Relaxed structures from a DFT study of the aqueous cleavage of the Si-Ge bond of Si(OSiH3)2(GeH3)-GeH3 (a cluster model of SiGe under its native oxide) by F⁻; 3 further explicit waters

They can include metastable forms and fragments. Learned potentials proposed many of the starting structures.

The reactants' complex (1 F, 2 Ge, 18 H, 5 O and 3 Si atoms, charge -1, singlet), relaxed in B3LYP-D4 in a continuum of water:
29
pbc="F F F"
Si 2.397 -0.412 1.162
O 0.771 -0.072 1.123
Si -0.649 -0.804 0.681
Ge -0.614 -3.089 1.416
O -0.75 -0.76 -0.972
Si -0.22 -1.552 -2.33
Ge -2.478 0.442 1.58
F 0.345 3.353 -1.043
O -1.534 1.887 -2.084
O 0.372 2.833 1.507
O 2.351 1.866 -1.75
H 3.113 0.856 1.411
H 2.663 -1.373 2.259
H 2.812 -1.009 -0.129
H -1.744 -3.891 0.741
H 0.733 -3.764 1.082
H -0.817 -3.15 2.944
H 0.969 -0.848 -2.865
H -1.312 -1.532 -3.327
H 0.136 -2.946 -1.975
H -2.709 1.769 0.836
H -3.757 -0.414 1.468
H -2.225 0.737 3.071
H -1.412 1.027 -1.651
H -0.825 2.462 -1.684
H 0.5 1.87 1.515
H 0.35 3.058 0.536
H 1.571 2.43 -1.486
H 1.965 1.025 -2.034

The products' complex (1 F, 2 Ge, 18 H, 5 O and 3 Si atoms, charge -1, singlet), relaxed in B3LYP-D4 in a continuum of water:
29
pbc="F F F"
Si -2.023 -0.732 1.053
O -0.401 -0.682 0.827
Si 0.616 0.616 0.227
Ge 2.162 -0.896 -0.806
O -0.663 1.313 -0.61
Si -0.849 2.719 -1.44
Ge -1.17 -0.868 -3.373
F 1.692 1.917 -0.364
O 1.33 -0.258 4.067
O 0.868 1.19 1.804
O 1.001 -2.509 2.395
H -2.319 -1.916 1.902
H -2.536 0.475 1.754
H -2.773 -0.885 -0.218
H 2.479 -0.504 -2.272
H 1.735 -2.385 -0.847
H 3.537 -0.874 -0.083
H 0.006 2.777 -2.65
H -2.269 2.781 -1.867
H -0.565 3.902 -0.589
H -2.435 -0.063 -3.033
H -0.793 -1.771 -2.19
H -0.014 0.097 -3.679
H 0.573 -0.132 4.658
H 0.499 -1.963 1.749
H 1.123 0.286 3.267
H 1.451 1.963 1.824
H -1.443 -1.74 -4.614
H 1.18 -1.86 3.108

An intermediate (1 F, 2 Ge, 18 H, 5 O and 3 Si atoms, charge -1, singlet), relaxed in B3LYP-D4 in a continuum of water:
29
pbc="F F F"
Si -1.361 -1.549 -3.063
O -0.271 -1.232 -1.876
Si -0.266 -0.248 -0.511
Ge -1.098 -1.345 1.465
O 1.408 -0.707 -0.078
Si 2.432 -1.81 -0.724
Ge 0.442 2.01 -0.949
F -1.968 0.299 -0.883
O -2.691 1.906 1.327
O -0.174 2.372 2.518
O 1.984 0.633 2.235
H -0.717 -2.515 -3.989
H -2.6 -2.166 -2.527
H -1.717 -0.329 -3.829
H -2.626 -1.612 1.463
H -0.8 -0.613 2.794
H -0.419 -2.736 1.607
H 3.661 -1.824 0.111
H 2.825 -1.468 -2.116
H 1.861 -3.183 -0.726
H 1.691 2.474 -0.16
H -0.627 3.116 -0.774
H 0.864 2.082 -2.446
H -2.531 1.386 0.516
H -1.798 2.033 1.717
H 0.154 3.199 2.137
H 0.573 1.735 2.406
H 1.932 -0.019 2.949
H 1.837 0.111 1.407

An intermediate (1 F, 2 Ge, 18 H, 5 O and 3 Si atoms, charge -1, singlet), relaxed in B3LYP-D4 in a continuum of water:
29
pbc="F F F"
Si 1.825 -1.739 1.269
O 0.525 -1.272 0.333
Si -1.098 -1.081 0.41
Ge -1.981 0.531 -1.099
O -1.564 -0.88 1.949
Si -1.826 0.068 3.277
Ge 1.18 2.252 0.969
F -1.708 -2.531 -0.007
O -0.597 -1.681 -3.986
O 2.099 1.839 -2.278
O 1.486 -0.855 -2.387
H 2.022 -3.198 1.09
H 1.552 -1.441 2.69
H 3.011 -1.007 0.782
H -0.869 1.322 -1.798
H -2.887 1.493 -0.311
H -2.834 -0.19 -2.164
H -2.67 -0.723 4.204
H -0.539 0.395 3.928
H -2.539 1.305 2.888
H 1.836 1.357 2.124
H -0.294 1.666 1.206
H 0.949 3.522 1.922
H -1.41 -1.315 -3.609
H 0.125 -1.336 -3.405
H 1.173 -1.019 -1.479
H 1.869 2.044 -1.329
H 1.694 0.111 -2.398
H 1.467 2.363 -2.795

An intermediate (1 F, 2 Ge, 18 H, 5 O and 3 Si atoms, charge -1, singlet), relaxed in B3LYP-D4 in a continuum of water:
29
pbc="F F F"
Si -3.631 -0.327 0.712
O -2.207 -0.278 -0.117
Si -0.724 -0.994 0.046
Ge -0.002 -2.851 -1.267
O 0.37 -0.167 1.005
Si 1.209 -0.638 2.356
Ge 3.018 0.765 -1.404
F -1.235 -2.003 1.346
O 0.684 2.63 0.709
O -0.197 0.119 -1.465
O -1.079 2.623 -1.377
H -4.237 -1.679 0.654
H -4.542 0.643 0.061
H -3.435 0.063 2.13
H 1.409 -2.609 -1.849
H 0.036 -4.18 -0.479
H -0.95 -3.062 -2.471
H 2.3 0.344 2.542
H 0.337 -0.633 3.554
H 1.779 -1.991 2.159
H 3.801 -0.066 -0.283
H 3.177 2.172 -0.639
H 4.297 0.987 -2.336
H 0.546 1.664 0.818
H 1.557 2.68 0.278
H 0.805 0.259 -1.567
H -0.601 1.04 -1.477
H -0.498 2.8 -0.594
H -1.986 2.691 -1.042

A reactant or product on its own (2 Ge, 12 H, 2 O and 3 Si atoms, singlet), relaxed in B3LYP-D4 in a continuum of water:
19
pbc="F F F"
Si -0.542 -0.735 2.701
O -0.265 -0.852 1.081
Si 0.354 -0.154 -0.276
Ge 0.014 -1.708 -2.064
Ge 2.636 0.463 0.093
O -0.474 1.237 -0.58
Si -1.957 1.909 -0.843
H -0.827 -2.094 3.216
H 0.654 -0.18 3.38
H -1.705 0.151 2.946
H -1.479 -2.077 -2.194
H 0.81 -3.005 -1.81
H 0.483 -1.113 -3.408
H 2.746 1.487 1.244
H 3.237 1.099 -1.177
H 3.487 -0.77 0.461
H -2.732 1.923 0.42
H -1.749 3.294 -1.323
H -2.692 1.125 -1.865

A reactant or product on its own (1 F, 1 Ge, 9 H, 2 O and 3 Si atoms, singlet), relaxed in B3LYP-D4 in a continuum of water:
16
pbc="F F F"
F -0.638 2.156 -1.235
Si -0.129 0.683 -0.783
Ge 0.869 -0.404 -2.64
O -1.44 -0.113 -0.254
Si -2.37 -0.677 0.992
O 0.908 0.947 0.435
Si 1.69 0.552 1.835
H -0.167 -0.592 -3.762
H 1.387 -1.782 -2.19
H 2.048 0.433 -3.168
H -1.612 -0.557 2.26
H -3.613 0.125 1.065
H -2.695 -2.096 0.723
H 1.542 -0.899 2.093
H 3.121 0.898 1.679
H 1.098 1.326 2.949
